Relaxed structures: P4/nmm SrHBr(001) on P63/mmc MoTe2(0001)

3 cells of SrHBr(001) on 5 of MoTe2(0001), with [110] along [1-100]; the film is strained by +3.1% and −0.8% in the plane and −1.1% along its normal. The learned potential PET-MAD placed the film on the substrate, for up to three pairs of terminations. DFT then relaxed up to 6 Å on each side of the interface, with the rest of the substrate held and the rest of the film rigid, and the same atoms of each slab alone.

The interface (18 Br, 18 H, 20 Mo, 18 Sr and 40 Te atoms), relaxed in r2SCAN+rVV10:
114
Lattice="0 6.1415 0 -8.8645 -3.0708 0 0 0 61.44" pbc="T T F"
Te -7.097 -2.047 6.95
Te -5.324 1.024 6.95
Te -1.778 1.024 6.95
Te -3.551 4.094 6.95
Te -0.005 4.094 6.95
Mo -5.326 -1.023 8.74
Mo -7.099 2.048 8.74
Mo -3.553 2.048 8.74
Mo -0.007 2.048 8.74
Mo -1.78 5.119 8.74
Te -7.098 -2.047 10.534
Te -5.325 1.024 10.534
Te -1.779 1.024 10.534
Te -3.552 4.094 10.534
Te -0.006 4.094 10.534
Te -5.319 -1.024 14.011
Te -7.092 2.047 14.011
Te -3.546 2.047 14.011
Te 0 2.047 14.011
Te -1.773 5.118 14.011
Mo -7.092 -2.047 15.807
Mo -5.319 1.024 15.807
Mo -1.773 1.024 15.807
Mo -3.546 4.094 15.807
Mo 0 4.094 15.807
Te -5.319 -1.024 17.602
Te -7.092 2.047 17.602
Te -3.546 2.047 17.602
Te 0 2.047 17.602
Te -1.773 5.118 17.602
Te -7.092 -2.047 21.131
Te -5.319 1.024 21.131
Te -1.773 1.024 21.131
Te -3.546 4.094 21.131
Te 0 4.094 21.131
Mo -5.319 -1.024 22.927
Mo -7.092 2.047 22.927
Mo -3.546 2.047 22.927
Mo 0 2.047 22.927
Mo -1.773 5.118 22.927
Te -7.092 -2.047 24.722
Te -5.319 1.024 24.722
Te -1.773 1.024 24.722
Te -3.546 4.094 24.722
Te 0 4.094 24.722
Te -8.85 -1.052 28.168
Te -5.314 -1.056 28.172
Te -7.08 2.012 28.175
Te -3.54 2.023 28.168
Te -1.763 5.094 28.169
Mo -7.085 -2.084 29.967
Mo -8.858 0.993 29.963
Mo -5.305 0.989 29.966
Mo -1.763 1.006 29.954
Mo -3.538 4.072 29.96
Te -1.766 5.111 31.747
Te -8.854 -1.054 31.751
Te -5.315 -1.066 31.756
Te -7.08 1.997 31.753
Te -3.534 2.03 31.752
Br -4.422 0.455 35.16
Br -1.468 3.49 35.155
Br -7.379 3.562 35.163
Sr -7.378 0.452 36.358
Sr -1.469 0.452 36.363
Sr -4.423 3.523 36.356
H -8.857 -1.083 37.67
H -5.899 -1.082 37.666
H -8.856 1.986 37.657
H -5.903 1.99 37.659
H -2.947 1.986 37.666
H -2.944 5.054 37.66
Sr -4.424 0.451 38.989
Sr -7.378 3.524 38.989
Sr -1.469 3.521 38.992
Br -7.379 0.451 40.127
Br -1.469 0.451 40.127
Br -4.424 3.522 40.127
Br -4.424 0.451 42.299
Br -7.379 3.522 42.299
Br -1.469 3.522 42.299
Sr -7.379 0.451 43.448
Sr -1.469 0.451 43.448
Sr -4.424 3.522 43.448
H -8.856 -1.085 44.794
H -5.901 -1.085 44.794
H -8.856 1.986 44.794
H -5.901 1.986 44.794
H -2.946 1.986 44.794
H -2.946 5.057 44.794
Sr -4.424 0.451 46.14
Sr -7.379 3.522 46.14
Sr -1.469 3.522 46.14
Br -7.379 0.451 47.289
Br -1.469 0.451 47.289
Br -4.424 3.522 47.289
Br -4.424 0.451 49.46
Br -7.379 3.522 49.46
Br -1.469 3.522 49.46
Sr -7.385 0.452 50.621
Sr -1.475 0.452 50.621
Sr -4.43 3.523 50.621
H -8.863 -1.083 51.952
H -5.903 -1.084 51.951
H -8.858 1.987 51.951
H -5.908 1.987 51.952
H -2.948 1.987 51.951
H -2.953 5.058 51.952
Sr -4.425 0.453 53.267
Sr -7.38 3.524 53.267
Sr -1.47 3.524 53.267
Br -7.38 0.455 54.526
Br -1.47 0.455 54.526
Br -4.425 3.526 54.526

The strained slab of P4/nmm SrHBr(001) alone (18 Br, 18 H and 18 Sr atoms), relaxed in r2SCAN+rVV10:
54
Lattice="0 6.1415 0 -8.8645 -3.0708 0 0 0 33.6" pbc="T T F"
Br -4.424 0.451 7.078
Br -7.377 3.52 7.077
Br -1.468 3.518 7.073
Sr -7.378 0.445 8.33
Sr -1.467 0.447 8.328
Sr -4.423 3.515 8.331
H -8.857 -1.093 9.645
H -5.902 -1.092 9.645
H -8.857 1.98 9.644
H -5.903 1.978 9.645
H -2.948 1.979 9.645
H -2.948 5.048 9.644
Sr -4.423 0.443 10.967
Sr -7.376 3.513 10.969
Sr -1.468 3.515 10.969
Br -7.378 0.44 12.128
Br -1.468 0.44 12.128
Br -4.423 3.511 12.128
Br -4.423 0.44 14.299
Br -7.378 3.511 14.299
Br -1.468 3.511 14.299
Sr -7.378 0.44 15.448
Sr -1.468 0.44 15.448
Sr -4.423 3.511 15.448
H -8.855 -1.095 16.794
H -5.901 -1.095 16.794
H -8.855 1.976 16.794
H -5.901 1.975 16.794
H -2.946 1.976 16.794
H -2.946 5.046 16.794
Sr -4.423 0.44 18.14
Sr -7.378 3.511 18.14
Sr -1.468 3.511 18.14
Br -7.378 0.44 19.289
Br -1.468 0.44 19.289
Br -4.423 3.511 19.289
Br -4.423 0.44 21.461
Br -7.378 3.511 21.461
Br -1.468 3.511 21.461
Sr -7.384 0.442 22.622
Sr -1.474 0.441 22.622
Sr -4.429 3.512 22.622
H -8.862 -1.094 23.952
H -5.902 -1.094 23.952
H -8.857 1.977 23.952
H -5.907 1.977 23.952
H -2.947 1.976 23.952
H -2.953 5.048 23.952
Sr -4.425 0.442 25.268
Sr -7.379 3.513 25.268
Sr -1.47 3.513 25.268
Br -7.379 0.444 26.527
Br -1.47 0.444 26.527
Br -4.425 3.515 26.527
